Relaxed structures from a DFT study of RuO2 adsorbed on Ru(0001) precovered with 3.9 C per nm²

They can include metastable forms and reference structures, such as a clean host or a free molecule. Learned potentials proposed many of the starting structures, and made any amorphous part.

A slab (C4O2Ru65), relaxed in rev-vdW-DF2 with the first 32 atoms held:
71
Lattice="10.8425 0 0 -5.4212 9.3898 0 0 0 22.5" pbc="T T F"
Ru 0 1.565 6
Ru 2.711 1.565 6
Ru 5.421 1.565 6
Ru 8.132 1.565 6
Ru -1.355 3.912 6
Ru 1.355 3.912 6
Ru 4.066 3.912 6
Ru 6.777 3.912 6
Ru -2.711 6.26 6
Ru 0 6.26 6
Ru 2.711 6.26 6
Ru 5.421 6.26 6
Ru -4.066 8.607 6
Ru -1.355 8.607 6
Ru 1.355 8.607 6
Ru 4.066 8.607 6
Ru 1.355 0.783 8.138
Ru 4.066 0.783 8.138
Ru 6.777 0.783 8.138
Ru 9.487 0.783 8.138
Ru 0 3.13 8.138
Ru 2.711 3.13 8.138
Ru 5.421 3.13 8.138
Ru 8.132 3.13 8.138
Ru -1.355 5.477 8.138
Ru 1.355 5.477 8.138
Ru 4.066 5.477 8.138
Ru 6.777 5.477 8.138
Ru -2.711 7.825 8.138
Ru 0 7.825 8.138
Ru 2.711 7.825 8.138
Ru 5.421 7.825 8.138
Ru 8.125 1.554 10.25
Ru -2.712 6.28 10.246
Ru 4.064 8.608 10.249
Ru 0.001 1.561 10.281
Ru 2.716 1.566 10.275
Ru 5.416 1.57 10.265
Ru -1.356 3.908 10.273
Ru 1.353 3.916 10.254
Ru 4.074 3.889 10.293
Ru 6.779 3.908 10.268
Ru 0.008 6.26 10.277
Ru 2.706 6.258 10.298
Ru 5.421 6.278 10.262
Ru -4.059 8.601 10.276
Ru -1.358 8.609 10.285
Ru 1.357 8.607 10.281
Ru 1.406 0.745 12.326
Ru 4.075 5.471 12.305
Ru 0.031 7.797 12.333
Ru 3.994 0.746 12.411
Ru 6.821 0.77 12.388
Ru 9.482 0.857 12.398
Ru -0.042 3.096 12.403
Ru 2.757 3.095 12.398
Ru 8.214 3.124 12.364
Ru -1.338 5.447 12.373
Ru 6.682 5.464 12.375
Ru 1.335 5.553 12.399
Ru 2.635 7.796 12.398
Ru 5.473 7.808 12.389
Ru -2.723 7.872 12.437
Ru 5.439 3.209 12.504
C 5.415 1.481 13.448
C 1.381 3.908 13.423
C 4.068 8.604 13.412
C -2.669 6.288 13.594
O 6.124 4.437 14.059
Ru 8.057 4.533 14.511
O -1.971 4.121 15.925

A slab (C4O2Ru65), relaxed in rev-vdW-DF2 with the first 32 atoms held:
71
Lattice="10.8425 0 0 -5.4212 9.3898 0 0 0 22.5" pbc="T T F"
Ru 0 1.565 6
Ru 2.711 1.565 6
Ru 5.421 1.565 6
Ru 8.132 1.565 6
Ru -1.355 3.912 6
Ru 1.355 3.912 6
Ru 4.066 3.912 6
Ru 6.777 3.912 6
Ru -2.711 6.26 6
Ru 0 6.26 6
Ru 2.711 6.26 6
Ru 5.421 6.26 6
Ru -4.066 8.607 6
Ru -1.355 8.607 6
Ru 1.355 8.607 6
Ru 4.066 8.607 6
Ru 1.355 0.783 8.138
Ru 4.066 0.783 8.138
Ru 6.777 0.783 8.138
Ru 9.487 0.783 8.138
Ru 0 3.13 8.138
Ru 2.711 3.13 8.138
Ru 5.421 3.13 8.138
Ru 8.132 3.13 8.138
Ru -1.355 5.477 8.138
Ru 1.355 5.477 8.138
Ru 4.066 5.477 8.138
Ru 6.777 5.477 8.138
Ru -2.711 7.825 8.138
Ru 0 7.825 8.138
Ru 2.711 7.825 8.138
Ru 5.421 7.825 8.138
Ru 1.352 3.895 10.249
Ru 0.002 1.569 10.284
Ru 2.718 1.563 10.255
Ru 5.423 1.563 10.275
Ru 8.133 1.569 10.269
Ru -1.348 3.912 10.264
Ru 4.067 3.912 10.282
Ru 6.781 3.906 10.274
Ru 0.006 6.237 10.276
Ru -2.705 6.255 10.273
Ru 2.716 6.263 10.293
Ru 5.415 6.266 10.251
Ru -4.064 8.608 10.283
Ru -1.36 8.612 10.263
Ru 1.357 8.616 10.256
Ru 4.069 8.598 10.265
Ru 5.471 3.107 12.318
Ru -2.674 7.798 12.313
Ru 1.29 0.749 12.398
Ru 4.151 0.739 12.403
Ru 9.513 0.733 12.353
Ru 6.776 0.832 12.447
Ru 0.041 3.118 12.389
Ru 8.055 3.116 12.399
Ru 2.707 3.211 12.394
Ru 4.031 5.434 12.392
Ru 1.42 5.478 12.424
Ru 6.82 5.454 12.385
Ru -1.382 5.556 12.406
Ru -0.088 7.821 12.39
Ru 2.709 7.871 12.441
Ru 5.427 7.889 12.381
C 2.721 1.566 13.398
C -1.375 3.92 13.413
C 5.431 6.259 13.42
C 1.279 6.933 13.685
O 8.086 0.157 13.893
Ru 1.039 8.626 14.579
O 0.19 8.703 16.028

A slab (C4O2Ru65), relaxed in rev-vdW-DF2 with the first 32 atoms held:
71
Lattice="10.8425 0 0 -5.4212 9.3898 0 0 0 22.5" pbc="T T F"
Ru 0 1.565 6
Ru 2.711 1.565 6
Ru 5.421 1.565 6
Ru 8.132 1.565 6
Ru -1.355 3.912 6
Ru 1.355 3.912 6
Ru 4.066 3.912 6
Ru 6.777 3.912 6
Ru -2.711 6.26 6
Ru 0 6.26 6
Ru 2.711 6.26 6
Ru 5.421 6.26 6
Ru -4.066 8.607 6
Ru -1.355 8.607 6
Ru 1.355 8.607 6
Ru 4.066 8.607 6
Ru 1.355 0.783 8.138
Ru 4.066 0.783 8.138
Ru 6.777 0.783 8.138
Ru 9.487 0.783 8.138
Ru 0 3.13 8.138
Ru 2.711 3.13 8.138
Ru 5.421 3.13 8.138
Ru 8.132 3.13 8.138
Ru -1.355 5.477 8.138
Ru 1.355 5.477 8.138
Ru 4.066 5.477 8.138
Ru 6.777 5.477 8.138
Ru -2.711 7.825 8.138
Ru 0 7.825 8.138
Ru 2.711 7.825 8.138
Ru 5.421 7.825 8.138
Ru -1.359 8.602 10.245
Ru -0.003 1.559 10.263
Ru 2.703 1.563 10.265
Ru 5.424 1.564 10.279
Ru 8.142 1.577 10.264
Ru -1.352 3.911 10.275
Ru 1.361 3.906 10.284
Ru 4.08 3.913 10.289
Ru 6.773 3.904 10.257
Ru -2.703 6.26 10.284
Ru 0.013 6.251 10.26
Ru 2.717 6.263 10.252
Ru 5.428 6.259 10.274
Ru -4.054 8.605 10.271
Ru 1.371 8.602 10.276
Ru 4.059 8.593 10.293
Ru 2.76 3.099 12.32
Ru -1.312 5.456 12.328
Ru 5.484 7.795 12.325
Ru 1.43 0.748 12.387
Ru 4.065 0.85 12.397
Ru 6.84 0.763 12.392
Ru 9.469 0.767 12.379
Ru 5.368 3.099 12.424
Ru 8.178 3.12 12.389
Ru 0.001 3.215 12.393
Ru 1.29 5.452 12.382
Ru 4.111 5.462 12.392
Ru 6.779 5.566 12.405
Ru -2.767 7.793 12.422
Ru 0.004 7.777 12.367
Ru 2.686 7.895 12.499
C 0.041 1.58 13.41
C 6.792 3.935 13.425
C 2.715 6.177 13.447
C -1.378 8.584 13.574
O 1.899 9.123 14.048
Ru 5.458 0.085 14.561
O 4.984 0.619 16.086

A slab (C4O2Ru65), relaxed in rev-vdW-DF2 with the first 32 atoms held:
71
Lattice="10.8425 0 0 -5.4212 9.3898 0 0 0 22.5" pbc="T T F"
Ru 0 1.565 6
Ru 2.711 1.565 6
Ru 5.421 1.565 6
Ru 8.132 1.565 6
Ru -1.355 3.912 6
Ru 1.355 3.912 6
Ru 4.066 3.912 6
Ru 6.777 3.912 6
Ru -2.711 6.26 6
Ru 0 6.26 6
Ru 2.711 6.26 6
Ru 5.421 6.26 6
Ru -4.066 8.607 6
Ru -1.355 8.607 6
Ru 1.355 8.607 6
Ru 4.066 8.607 6
Ru 1.355 0.783 8.138
Ru 4.066 0.783 8.138
Ru 6.777 0.783 8.138
Ru 9.487 0.783 8.138
Ru 0 3.13 8.138
Ru 2.711 3.13 8.138
Ru 5.421 3.13 8.138
Ru 8.132 3.13 8.138
Ru -1.355 5.477 8.138
Ru 1.355 5.477 8.138
Ru 4.066 5.477 8.138
Ru 6.777 5.477 8.138
Ru -2.711 7.825 8.138
Ru 0 7.825 8.138
Ru 2.711 7.825 8.138
Ru 5.421 7.825 8.138
Ru 8.136 1.572 10.249
Ru 4.039 8.614 10.234
Ru 0.015 1.557 10.28
Ru 2.706 1.559 10.282
Ru 5.43 1.565 10.276
Ru -1.344 3.912 10.279
Ru 1.371 3.913 10.272
Ru 4.062 3.937 10.299
Ru 6.783 3.881 10.25
Ru 2.712 6.239 10.283
Ru 5.419 6.237 10.257
Ru -2.715 6.257 10.28
Ru 0.013 6.258 10.266
Ru -4.063 8.617 10.256
Ru -1.353 8.605 10.278
Ru 1.353 8.607 10.282
Ru 4.107 0.794 12.338
Ru 5.404 3.128 12.321
Ru 6.84 5.45 12.341
Ru 2.749 7.803 12.308
Ru 5.356 7.837 12.293
Ru 6.71 0.748 12.391
Ru 1.351 0.767 12.441
Ru 9.535 0.757 12.378
Ru 2.815 3.044 12.409
Ru -0.018 3.074 12.391
Ru 8.141 3.197 12.404
Ru -1.407 5.454 12.393
Ru -2.703 7.788 12.388
Ru -0.006 7.912 12.391
Ru 1.426 5.48 12.504
Ru 4.155 5.531 12.5
C 8.126 1.554 13.414
C -0.044 6.328 13.438
C 1.412 3.759 13.451
C -4.125 8.513 13.592
O 4.837 5.881 14.291
Ru 6.491 6.766 14.512
O -3.306 6.596 15.832
